Relaxed surfaces of Y2SiO5 (C2/c)

Miller indices refer to the conventional cell with roughly a = 14.4 Å, b = 6.7 Å, c = 10.4 Å, beta = 122.2°. A slab's termination, or an adsorbate's site, needn't be the most stable one. Unless it was free, the lattice is the bulk crystal's, which may come from another functional.

A (10-1) slab (60 O, 12 Si and 24 Y atoms), relaxed in r2SCAN+rVV10:
96
Lattice="6.6932 0 0 0 12.4783 0 0 0 29.8869" pbc="T T F"
O 0.339 6.125 7.617
O 3.008 12.364 7.617
O 1.58 3.622 7.771
O 1.766 9.861 7.771
Y 1.763 1.528 8.317
Y 1.584 7.767 8.317
O 6.377 0.996 8.507
Si 0.72 4.802 8.466
O 3.663 7.235 8.507
Si 2.627 11.041 8.466
O 6.069 4.216 9.228
Y 4.008 5.204 9.209
O 3.971 10.455 9.228
Y 6.032 11.443 9.209
O 1.755 5.441 9.612
O 1.591 11.68 9.612
O 3.675 2.931 9.896
O 6.365 9.17 9.896
Y 5.802 2.188 10.277
Y 4.238 8.427 10.277
O 1.341 1.993 10.542
O 2.006 8.232 10.542
O 5.937 0.013 11.092
O 4.103 6.253 11.092
Si 2.722 2.601 11.184
Si 0.625 8.84 11.184
Y 1.749 6.033 11.742
Y 1.598 12.272 11.742
O 3.301 1.311 11.98
O 0.045 7.55 11.98
O 2.489 3.871 12.129
O 0.857 10.11 12.129
O 5.706 2.5 12.578
O 4.334 8.739 12.578
O 6.689 5.015 12.844
O 3.351 11.254 12.844
Y 5.028 0.323 13.11
Y 5.011 6.563 13.11
Si 6.105 3.689 13.595
Si 3.935 9.928 13.595
O 2.787 6.223 13.651
O 0.559 12.462 13.651
Y 2.577 4.024 14.367
O 4.825 4.289 14.434
Y 0.77 10.263 14.367
O 5.215 10.528 14.434
O 0.492 3.185 14.7
O 2.854 9.425 14.7
O 2.854 1.937 15.186
O 0.492 8.176 15.186
O 5.215 0.833 15.452
Y 0.77 1.099 15.52
O 4.825 7.073 15.452
Y 2.577 7.338 15.52
O 2.787 5.139 16.236
O 0.559 11.378 16.236
Si 3.935 1.433 16.292
Si 6.105 7.673 16.292
Y 5.011 4.799 16.776
Y 5.028 11.038 16.776
O 3.351 0.108 17.043
O 6.689 6.347 17.043
O 4.334 2.623 17.309
O 5.706 8.862 17.309
O 0.857 1.252 17.758
O 2.489 7.491 17.758
O 0.045 3.812 17.907
O 3.301 10.051 17.907
Y 1.749 5.329 18.145
Y 1.598 11.568 18.145
Si 0.625 2.521 18.703
Si 2.722 8.761 18.703
O 4.103 5.109 18.795
O 5.937 11.348 18.795
O 2.006 3.13 19.345
O 1.341 9.369 19.345
Y 4.238 2.935 19.61
Y 5.802 9.174 19.61
O 6.365 2.191 19.991
O 3.675 8.43 19.991
O 1.755 5.921 20.275
O 1.591 12.16 20.275
O 3.971 0.907 20.659
Y 4.008 6.158 20.678
O 6.069 7.146 20.659
Y 6.032 12.397 20.678
Si 2.627 0.321 21.42
O 3.663 4.126 21.379
Si 0.72 6.56 21.42
O 6.377 10.366 21.379
Y 1.584 3.595 21.57
Y 1.763 9.834 21.57
O 1.766 1.501 22.116
O 1.58 7.74 22.116
O 0.339 5.237 22.27
O 3.008 11.476 22.27

A (20-1) slab (40 O, 8 Si and 16 Y atoms), relaxed in r2SCAN+rVV10:
64
Lattice="6.6932 0 0 3.3466 8.9305 0 0 0 29.6818" pbc="T T F"
O 6.504 1.15 8.068
O 3.718 6.028 8.607
Y 8.332 5.473 9.041
O 8.298 7.737 8.998
O 6.966 3.627 9.109
Si 6.15 2.185 9.225
Y 3.74 8.215 9.178
O 2.546 0.029 9.454
O 4.619 2.57 9.71
Si 7.044 7.954 10.011
Y 2.319 2.179 10.147
Y 4.829 4.986 10.146
O 6.549 6.384 10.061
O 6.828 1.417 10.552
O 2.637 4.385 10.595
O 4.112 7.071 11.167
O 7.615 8.488 11.429
O 2.817 2.086 12.173
Y 5.142 1.528 12.254
O 4.931 4.102 12.348
Si 4.028 7.452 12.728
Y 2.67 4.271 12.856
O 7.34 5.255 12.853
O 9.988 8.879 13.037
O 6.829 2.696 13.313
Si 6.222 4.203 13.375
O 3.131 6.349 13.532
Y 7.73 7.421 13.459
O 5.433 7.603 13.561
Y 1.779 1.163 13.944
O 4.086 0.669 14.08
O 2.392 3.206 14.82
O 5.738 4.628 14.862
O 7.433 7.164 15.602
Y 5.126 6.671 15.738
O 2.086 0.231 16.121
O 6.478 1.485 16.15
Y 4.384 0.413 16.223
Si 2.876 3.631 16.307
O 3.483 5.138 16.369
O 3.295 7.885 16.645
O 3.993 2.579 16.828
Y 6.016 3.563 16.826
Si 0.681 0.382 16.954
O 1.585 3.732 17.334
Y 8.488 6.305 17.427
O 6.163 5.748 17.509
O 7.615 8.276 18.252
O 0.765 0.763 18.515
O 5.984 3.449 19.087
O 3.481 6.417 19.13
Y 1.483 2.847 19.536
Y 5.666 5.655 19.535
O 3.203 1.45 19.621
Si 7.044 8.811 19.671
O 7.966 5.263 19.971
O 5.893 7.805 20.227
Si 2.804 5.649 20.456
Y 3.74 8.55 20.504
Y 4.986 2.361 20.641
O 3.619 4.207 20.572
O 4.951 0.097 20.684
O 7.065 1.806 21.075
O 3.157 6.684 21.614

A (31-2) slab (60 O, 12 Si and 24 Y atoms), relaxed in r2SCAN+rVV10:
96
Lattice="9.5369 0 0 -2.2613 12.1479 0 0 0 26.7755" pbc="T T F"
O 6.74 0.888 7.763
O 5.323 8.619 7.99
Y 6.25 6.665 8.477
O -1.223 7.122 8.579
O 2.015 11.839 8.585
Si 5.456 0.829 8.727
O 4.369 5.584 8.74
O 4.569 2.202 8.771
O 0.652 0.172 9.059
Y 2.552 1.133 9.2
Y 8.268 0.933 9.252
O 1.195 7.961 9.54
Si 5.147 9.202 9.463
O 1.509 5.196 9.673
Y 2.967 6.781 9.844
Si -0.42 7.775 9.783
O -0.219 2.951 9.943
O 3.606 9.326 10.015
O -0.703 9.394 9.978
Y 1.502 10.139 9.964
O 5.81 10.613 10.002
Y 4.664 3.935 10.147
O 6.185 0.668 10.217
O 6.653 5.006 10.299
O 5.754 7.924 10.327
Si 1.114 3.853 10.419
O 2.45 2.911 10.49
Y -1.656 11.013 10.916
O 0.362 11.984 10.862
O -0.787 7.044 11.213
O 4.124 5.66 11.483
Y 7.854 3.668 11.59
Y 4.245 11.205 11.721
Y 6.466 6.659 11.918
O 8.527 0.273 11.966
O 0.651 4.257 11.965
O 2.159 10.439 12.043
O 5.759 3.04 12.086
O 2.323 7.077 12.62
O -0.676 10.431 12.909
Si 3.603 6.095 12.959
Y 0.195 6.231 13.003
Y 0.872 12.107 13.007
O 7.67 5.231 13.123
O 7.154 8.402 13.194
O 5.733 0.63 13.276
O 1.125 1.026 13.341
Si 9.035 0.935 13.396
O 3.627 2.109 13.434
Si 5.254 2.2 13.379
O 8.556 2.506 13.5
O 4.874 6.881 13.582
O 4.358 10.052 13.653
Y 1.618 3.176 13.768
Y 2.296 9.052 13.772
Si -1.112 9.188 13.817
O 3.167 4.852 13.866
O 0.167 8.207 14.156
O 8.53 0.095 14.689
O 0.332 4.844 14.732
O 5.762 2.862 14.809
O 1.84 11.027 14.81
Y 5.562 8.625 14.857
Y 7.782 4.079 15.055
Y 4.174 11.615 15.186
O -1.633 9.623 15.293
O 3.278 8.239 15.563
O 2.129 3.299 15.914
Y 4.147 4.27 15.86
O 2.302 0.224 16.285
O 6.274 7.36 16.449
Si 1.377 11.431 16.356
O 5.374 10.277 16.476
O 8.104 2.467 16.559
Y 7.364 11.348 16.628
O 4.971 0.185 16.832
O 6.218 4.671 16.773
Y 0.989 5.144 16.811
O 3.194 5.889 16.797
O 8.422 5.957 16.76
Y -0.476 8.502 16.932
Si 2.911 7.508 16.992
O 0.981 10.087 17.103
O 1.296 7.322 17.235
Si 6.881 6.081 17.312
Y 6.021 2.202 17.524
Y 2.2 2.003 17.575
O 4.1 2.963 17.717
O 0.183 0.933 18.004
Si 8.833 2.306 18.049
O 7.659 9.7 18.035
O 0.476 3.444 18.19
O 3.714 8.161 18.196
Y 5.778 8.618 18.298
O 6.704 6.664 18.786
O 7.549 2.247 19.012

A (11-1) slab (40 O, 8 Si and 16 Y atoms), relaxed in r2SCAN+rVV10 with the first 24 atoms held:
64
Lattice="7.9428 0 0 -0.1049 9.5364 0 0 0 26.2116" pbc="T T F"
O 2.818 8.542 10.956
Y 7.661 1.607 11.331
Y 3.667 6.399 11.273
O 5.499 7.603 11.524
Si 4.679 3.537 11.882
O 0.529 5.878 12.026
Y 4.596 0.034 12.107
O 3.818 2.173 12.107
O 6.25 3.273 12.129
Y 7.329 7.71 12.747
O 4.026 4.705 12.815
O 6.605 0.291 12.978
O 0.716 2.106 13.234
O 3.19 7.228 13.397
Y 7.83 4.223 13.465
O 3.503 0.224 14.104
Y 2.724 2.363 14.105
O 0.966 8.66 14.082
O 6.687 6.055 14.186
Si 2.537 8.396 14.33
O 1.717 4.33 14.688
Y 7.602 0.79 14.881
Y 3.549 5.534 14.939
O 4.398 3.391 15.256
O 3.354 4.487 7.741
O 5.937 9.482 7.936
Y 2.79 6.535 8.039
O 4.306 2.058 8.549
Y 5.45 4.319 8.604
O 1.507 8.231 8.607
Si 5.714 1.281 8.78
O 6.771 2.537 8.802
O 4.635 6.624 9.007
Y 2.541 3.048 9.331
Y 6.37 7.962 9.444
O 7.246 5.671 9.542
O 1.991 5.658 9.848
O 1.604 1.116 9.937
Si 1.564 9.023 10.019
O 5.79 0.648 10.324
O 4.314 4.154 10.414
Si 0.544 5.231 10.515
O 0.757 3.632 10.726
O 0.144 8.69 10.824
O 7.072 3.243 15.388
O 6.459 8.302 15.485
Si 6.672 6.702 15.697
O 2.902 7.78 15.798
O 1.531 1.749 15.887
Si 5.651 2.91 16.193
O 5.717 1.28 16.275
O 5.225 6.275 16.363
O -0.031 6.262 16.67
Y 0.846 3.971 16.768
Y 4.675 8.885 16.881
O 2.58 5.309 17.205
Si 1.607 1.116 17.431
O 0.445 9.396 17.409
O 5.709 3.702 17.604
Y 1.766 7.614 17.607
O 3.015 0.339 17.663
Y 4.426 5.398 18.173
O 1.278 2.451 18.276
O 3.861 7.446 18.471
